Relaxed structures from a DFT study of EtSH adsorbed on Ir(111), with a quarter layer of O in fcc hollows (2×2)

They can include metastable forms and reference structures, such as a clean host or a free molecule. Learned potentials proposed many of the starting structures, and made any amorphous part.

A slab (C2H6Ir64O4S), relaxed in r2SCAN+rVV10 with the first 32 atoms held:
77
Lattice="10.8437 0 0 -5.4218 9.3909 0 0 0 29" pbc="T T F"
Ir 0 1.565 5
Ir 2.711 1.565 5
Ir 5.422 1.565 5
Ir 8.133 1.565 5
Ir -1.355 3.913 5
Ir 1.355 3.913 5
Ir 4.066 3.913 5
Ir 6.777 3.913 5
Ir -2.711 6.261 5
Ir 0 6.261 5
Ir 2.711 6.261 5
Ir 5.422 6.261 5
Ir -4.066 8.608 5
Ir -1.355 8.608 5
Ir 1.355 8.608 5
Ir 4.066 8.608 5
Ir 1.355 0.783 7.213
Ir 4.066 0.783 7.213
Ir 6.777 0.783 7.213
Ir 9.488 0.783 7.213
Ir 0 3.13 7.213
Ir 2.711 3.13 7.213
Ir 5.422 3.13 7.213
Ir 8.133 3.13 7.213
Ir -1.355 5.478 7.213
Ir 1.355 5.478 7.213
Ir 4.066 5.478 7.213
Ir 6.777 5.478 7.213
Ir -2.711 7.826 7.213
Ir 0 7.826 7.213
Ir 2.711 7.826 7.213
Ir 5.422 7.826 7.213
Ir 1.359 2.345 9.401
Ir 4.073 2.348 9.382
Ir 6.782 2.341 9.399
Ir -1.352 2.35 9.38
Ir -2.703 4.691 9.379
Ir 0 4.693 9.381
Ir 2.719 4.694 9.378
Ir 5.423 4.692 9.382
Ir -4.063 7.044 9.382
Ir -1.346 7.043 9.399
Ir 4.065 7.044 9.4
Ir 1.358 7.051 9.399
Ir -5.416 9.385 9.377
Ir -2.708 9.386 9.383
Ir 0.011 9.384 9.395
Ir 2.704 9.383 9.401
Ir 0.054 1.595 11.633
Ir 2.65 1.6 11.634
Ir 5.475 1.616 11.625
Ir 8.088 1.614 11.617
Ir 1.358 3.848 11.632
Ir -1.351 3.914 11.561
Ir 4.068 3.912 11.557
Ir 6.78 3.859 11.63
Ir -2.663 6.289 11.631
Ir -0.063 6.285 11.625
Ir 2.769 6.277 11.614
Ir 5.372 6.29 11.632
Ir -1.372 8.539 11.623
Ir -4.064 8.609 11.558
Ir 4.083 8.552 11.616
Ir 1.366 8.61 11.695
O 4.064 0.784 12.835
O 1.35 5.471 12.848
O 9.487 0.787 12.855
O 6.777 5.479 12.851
S 1.235 8.683 14.008
H 7.167 0.514 14.285
H 3.509 7.984 14.349
H 2.324 6.707 14.673
C 2.569 7.755 14.852
C 2.59 8.107 16.326
H 2.833 9.16 16.479
H 3.356 7.511 16.824
H 1.632 7.899 16.803

A slab (C2H6Ir64O4S), relaxed in r2SCAN+rVV10 with the first 32 atoms held:
77
Lattice="10.8437 0 0 -5.4218 9.3909 0 0 0 29" pbc="T T F"
Ir 0 1.565 5
Ir 2.711 1.565 5
Ir 5.422 1.565 5
Ir 8.133 1.565 5
Ir -1.355 3.913 5
Ir 1.355 3.913 5
Ir 4.066 3.913 5
Ir 6.777 3.913 5
Ir -2.711 6.261 5
Ir 0 6.261 5
Ir 2.711 6.261 5
Ir 5.422 6.261 5
Ir -4.066 8.608 5
Ir -1.355 8.608 5
Ir 1.355 8.608 5
Ir 4.066 8.608 5
Ir 1.355 0.783 7.213
Ir 4.066 0.783 7.213
Ir 6.777 0.783 7.213
Ir 9.488 0.783 7.213
Ir 0 3.13 7.213
Ir 2.711 3.13 7.213
Ir 5.422 3.13 7.213
Ir 8.133 3.13 7.213
Ir -1.355 5.478 7.213
Ir 1.355 5.478 7.213
Ir 4.066 5.478 7.213
Ir 6.777 5.478 7.213
Ir -2.711 7.826 7.213
Ir 0 7.826 7.213
Ir 2.711 7.826 7.213
Ir 5.422 7.826 7.213
Ir -1.354 2.35 9.381
Ir 1.358 2.345 9.398
Ir 4.073 2.347 9.382
Ir 6.782 2.34 9.399
Ir -2.703 4.691 9.379
Ir -0.001 4.694 9.381
Ir 2.719 4.694 9.377
Ir 5.423 4.691 9.381
Ir -4.062 7.044 9.381
Ir -1.347 7.043 9.398
Ir 4.066 7.045 9.399
Ir 1.359 7.052 9.403
Ir -5.416 9.386 9.376
Ir -2.706 9.385 9.384
Ir 0.015 9.383 9.398
Ir 2.707 9.384 9.4
Ir 0.056 1.598 11.629
Ir 2.641 1.605 11.629
Ir 5.48 1.612 11.625
Ir 8.083 1.611 11.619
Ir 1.355 3.848 11.631
Ir -1.354 3.911 11.56
Ir 4.069 3.909 11.557
Ir 6.779 3.857 11.631
Ir -2.663 6.287 11.63
Ir -0.066 6.28 11.626
Ir 2.778 6.27 11.617
Ir 5.374 6.287 11.632
Ir -1.368 8.538 11.623
Ir 4.087 8.545 11.617
Ir -4.065 8.608 11.556
Ir 1.358 8.605 11.7
O 4.049 0.796 12.823
O 9.49 0.785 12.85
O 1.354 5.47 12.838
O 6.778 5.478 12.852
S 1.646 8.432 14.005
H 7.997 -0.001 14.222
H -1.283 7.942 14.364
H 5.436 0.718 14.617
C 0.351 9.178 15.07
C -0.782 8.201 15.3
H -0.426 7.279 15.762
H 6.306 0.007 15.998
H -1.525 8.657 15.956

A slab (C2H6Ir64O4S), relaxed in r2SCAN+rVV10 with the first 32 atoms held:
77
Lattice="10.8437 0 0 -5.4218 9.3909 0 0 0 29" pbc="T T F"
Ir 0 1.565 5
Ir 2.711 1.565 5
Ir 5.422 1.565 5
Ir 8.133 1.565 5
Ir -1.355 3.913 5
Ir 1.355 3.913 5
Ir 4.066 3.913 5
Ir 6.777 3.913 5
Ir -2.711 6.261 5
Ir 0 6.261 5
Ir 2.711 6.261 5
Ir 5.422 6.261 5
Ir -4.066 8.608 5
Ir -1.355 8.608 5
Ir 1.355 8.608 5
Ir 4.066 8.608 5
Ir 1.355 0.783 7.213
Ir 4.066 0.783 7.213
Ir 6.777 0.783 7.213
Ir 9.488 0.783 7.213
Ir 0 3.13 7.213
Ir 2.711 3.13 7.213
Ir 5.422 3.13 7.213
Ir 8.133 3.13 7.213
Ir -1.355 5.478 7.213
Ir 1.355 5.478 7.213
Ir 4.066 5.478 7.213
Ir 6.777 5.478 7.213
Ir -2.711 7.826 7.213
Ir 0 7.826 7.213
Ir 2.711 7.826 7.213
Ir 5.422 7.826 7.213
Ir 1.355 2.349 9.4
Ir 4.07 2.349 9.382
Ir 6.787 2.347 9.399
Ir -1.353 2.356 9.4
Ir -2.7 4.689 9.394
Ir -0.007 4.688 9.402
Ir 2.717 4.69 9.377
Ir 5.425 4.69 9.383
Ir -4.06 7.044 9.382
Ir -1.351 7.036 9.399
Ir 1.358 7.046 9.38
Ir 4.07 7.041 9.401
Ir -5.414 9.389 9.378
Ir -2.709 9.388 9.382
Ir 0.008 9.387 9.379
Ir 2.711 9.388 9.381
Ir 0.058 1.581 11.614
Ir 2.661 1.595 11.632
Ir 5.47 1.593 11.631
Ir 8.07 1.589 11.624
Ir 6.761 3.843 11.622
Ir 1.373 3.856 11.615
Ir 4.069 3.913 11.558
Ir -2.658 6.311 11.624
Ir -0.045 6.309 11.617
Ir 2.765 6.291 11.633
Ir 5.362 6.296 11.633
Ir 4.069 8.544 11.632
Ir -4.064 8.607 11.557
Ir -1.353 8.555 11.63
Ir 1.36 8.609 11.561
Ir -1.345 3.915 11.695
O 9.483 0.776 12.849
O 6.775 5.48 12.835
O 4.066 0.783 12.852
O 1.355 5.484 12.855
S -1.481 3.977 14.008
H -1.01 5.214 14.29
H 0.813 3.349 14.354
H -0.332 2.032 14.663
C -0.122 3.086 14.85
C -0.117 3.427 16.327
H 0.089 4.487 16.489
H 0.668 2.855 16.823
H -1.069 3.182 16.8

A slab (C2H6Ir64O4S), relaxed in r2SCAN+rVV10 with the first 32 atoms held:
77
Lattice="10.8437 0 0 -5.4218 9.3909 0 0 0 29" pbc="T T F"
Ir 0 1.565 5
Ir 2.711 1.565 5
Ir 5.422 1.565 5
Ir 8.133 1.565 5
Ir -1.355 3.913 5
Ir 1.355 3.913 5
Ir 4.066 3.913 5
Ir 6.777 3.913 5
Ir -2.711 6.261 5
Ir 0 6.261 5
Ir 2.711 6.261 5
Ir 5.422 6.261 5
Ir -4.066 8.608 5
Ir -1.355 8.608 5
Ir 1.355 8.608 5
Ir 4.066 8.608 5
Ir 1.355 0.783 7.213
Ir 4.066 0.783 7.213
Ir 6.777 0.783 7.213
Ir 9.488 0.783 7.213
Ir 0 3.13 7.213
Ir 2.711 3.13 7.213
Ir 5.422 3.13 7.213
Ir 8.133 3.13 7.213
Ir -1.355 5.478 7.213
Ir 1.355 5.478 7.213
Ir 4.066 5.478 7.213
Ir 6.777 5.478 7.213
Ir -2.711 7.826 7.213
Ir 0 7.826 7.213
Ir 2.711 7.826 7.213
Ir 5.422 7.826 7.213
Ir 0.004 0 9.376
Ir 8.134 0.001 9.383
Ir 1.355 2.33 9.403
Ir 4.074 2.347 9.383
Ir 6.786 2.347 9.411
Ir -1.352 2.36 9.406
Ir -2.701 4.693 9.386
Ir -0.002 4.685 9.393
Ir 2.714 4.691 9.378
Ir 5.427 4.687 9.384
Ir -4.062 7.043 9.371
Ir -1.357 7.04 9.426
Ir 1.341 7.038 9.416
Ir 4.084 7.051 9.403
Ir -2.706 9.389 9.381
Ir 0.006 9.388 9.383
Ir 1.393 3.888 11.541
Ir 0.045 1.568 11.621
Ir 2.676 1.581 11.635
Ir 5.464 1.589 11.635
Ir 8.082 1.585 11.634
Ir 4.029 3.938 11.557
Ir 6.758 3.86 11.629
Ir -2.716 6.32 11.594
Ir 0.025 6.276 11.597
Ir 2.731 6.27 11.551
Ir 5.382 6.285 11.63
Ir -4.065 8.61 11.558
Ir -1.359 8.585 11.624
Ir 1.362 8.577 11.561
Ir 4.081 8.56 11.627
Ir -1.338 3.927 11.694
O 4.081 0.793 12.885
O 9.481 0.77 12.878
O 6.77 5.466 12.891
S -1.108 4.587 13.751
O -0.209 5.813 13.813
H -2.291 4.962 14.323
H 0.266 2.905 14.614
H 8.731 2.012 14.703
C -0.555 3.475 15.055
C 9.138 2.603 15.523
H -0.165 4.136 15.834
H 8.34 3.202 15.965
H 9.502 1.911 16.282

A slab (C2H6Ir64O4S), relaxed in rev-vdW-DF2 with the first 32 atoms held:
77
Lattice="10.9141 0 0 -5.4571 9.4519 0 0 0 29.1885" pbc="T T F"
Ir 0 1.575 5.033
Ir 2.729 1.575 5.033
Ir 5.457 1.575 5.033
Ir 8.186 1.575 5.033
Ir -1.364 3.938 5.033
Ir 1.364 3.938 5.033
Ir 4.092 3.938 5.033
Ir 6.821 3.938 5.033
Ir -2.729 6.302 5.033
Ir 0 6.302 5.033
Ir 2.729 6.302 5.033
Ir 5.457 6.302 5.033
Ir -4.092 8.664 5.033
Ir -1.364 8.664 5.033
Ir 1.364 8.664 5.033
Ir 4.092 8.664 5.033
Ir 1.364 0.788 7.26
Ir 4.092 0.788 7.26
Ir 6.821 0.788 7.26
Ir 9.55 0.788 7.26
Ir 0 3.15 7.26
Ir 2.729 3.15 7.26
Ir 5.457 3.15 7.26
Ir 8.186 3.15 7.26
Ir -1.364 5.514 7.26
Ir 1.364 5.514 7.26
Ir 4.092 5.514 7.26
Ir 6.821 5.514 7.26
Ir -2.729 7.877 7.26
Ir 0 7.877 7.26
Ir 2.729 7.877 7.26
Ir 5.457 7.877 7.26
Ir -1.362 2.365 9.441
Ir 4.098 2.363 9.443
Ir -2.722 4.723 9.441
Ir 0.001 4.724 9.443
Ir 2.734 4.725 9.439
Ir 5.458 4.724 9.444
Ir -4.09 7.09 9.444
Ir -5.453 9.447 9.439
Ir -2.726 9.447 9.444
Ir 1.367 2.361 9.469
Ir 6.825 2.357 9.467
Ir -1.356 7.088 9.466
Ir 1.366 7.098 9.461
Ir 4.092 7.09 9.467
Ir 0.01 9.446 9.456
Ir 2.721 9.445 9.463
Ir -1.36 3.94 11.635
Ir 4.094 3.938 11.631
Ir -4.091 8.665 11.632
Ir 0.049 1.604 11.705
Ir 2.674 1.607 11.707
Ir 5.503 1.624 11.697
Ir 8.147 1.622 11.689
Ir 1.366 3.878 11.704
Ir 6.823 3.889 11.703
Ir -2.684 6.328 11.704
Ir -0.057 6.323 11.699
Ir 2.781 6.314 11.685
Ir 5.411 6.328 11.706
Ir -1.382 8.601 11.695
Ir 4.11 8.612 11.689
Ir 1.375 8.667 11.763
O 4.091 0.789 12.931
O 9.55 0.791 12.949
O 1.36 5.505 12.942
O 6.822 5.514 12.944
S 1.235 8.768 14.098
H 7.274 0.524 14.354
H 3.487 7.953 14.447
H 2.228 6.739 14.803
C 2.53 7.783 14.961
C 2.575 8.165 16.431
H 2.879 9.214 16.565
H 3.314 7.534 16.946
H 1.601 8.019 16.919

A slab (C2H6Ir64O4S), relaxed in vdW-DF2 with the first 32 atoms held:
77
Lattice="11.2731 0 0 -5.6365 9.7628 0 0 0 30.1484" pbc="T T F"
Ir 0 1.627 5.198
Ir 2.818 1.627 5.198
Ir 5.637 1.627 5.198
Ir 8.455 1.627 5.198
Ir -1.409 4.068 5.198
Ir 1.409 4.068 5.198
Ir 4.227 4.068 5.198
Ir 7.045 4.068 5.198
Ir -2.818 6.509 5.198
Ir 0 6.509 5.198
Ir 2.818 6.509 5.198
Ir 5.637 6.509 5.198
Ir -4.227 8.949 5.198
Ir -1.409 8.949 5.198
Ir 1.409 8.949 5.198
Ir 4.227 8.949 5.198
Ir 1.409 0.814 7.499
Ir 4.227 0.814 7.499
Ir 7.045 0.814 7.499
Ir 9.864 0.814 7.499
Ir 0 3.254 7.499
Ir 2.818 3.254 7.499
Ir 5.637 3.254 7.499
Ir 8.455 3.254 7.499
Ir -1.409 5.695 7.499
Ir 1.409 5.695 7.499
Ir 4.227 5.695 7.499
Ir 7.045 5.695 7.499
Ir -2.818 8.136 7.499
Ir 0 8.136 7.499
Ir 2.818 8.136 7.499
Ir 5.637 8.136 7.499
Ir -1.409 2.442 9.74
Ir 4.232 2.439 9.744
Ir -2.81 4.878 9.737
Ir 0.001 4.882 9.743
Ir 2.825 4.88 9.739
Ir 5.636 4.88 9.742
Ir -4.225 7.322 9.742
Ir -5.631 9.756 9.738
Ir -2.814 9.759 9.746
Ir 1.409 2.439 9.77
Ir 7.046 2.436 9.764
Ir -1.404 7.325 9.767
Ir 1.41 7.334 9.772
Ir 4.223 7.326 9.764
Ir 0.014 9.755 9.764
Ir 2.811 9.757 9.768
Ir -1.403 4.067 12.004
Ir 4.228 4.064 12.001
Ir -4.226 8.948 12.002
Ir 0.086 1.675 12.113
Ir 2.71 1.684 12.111
Ir 5.728 1.708 12.1
Ir 8.372 1.709 12.084
Ir 1.406 3.95 12.109
Ir 7.049 3.984 12.107
Ir 2.924 6.547 12.088
Ir -2.743 6.551 12.109
Ir -0.114 6.555 12.101
Ir 5.553 6.558 12.112
Ir -1.432 8.832 12.102
Ir 4.249 8.844 12.096
Ir 1.42 8.948 12.158
O 4.224 0.818 13.228
O 1.404 5.682 13.234
O 9.855 0.814 13.265
O 7.042 5.697 13.282
S 1.339 9.162 14.596
H 8.019 0.24 14.812
H 3.051 7.482 15.041
H 1.415 6.893 15.355
C 2.103 7.719 15.521
C 2.265 8.062 17.005
H 2.953 8.897 17.151
H 2.677 7.193 17.526
H 1.309 8.314 17.466
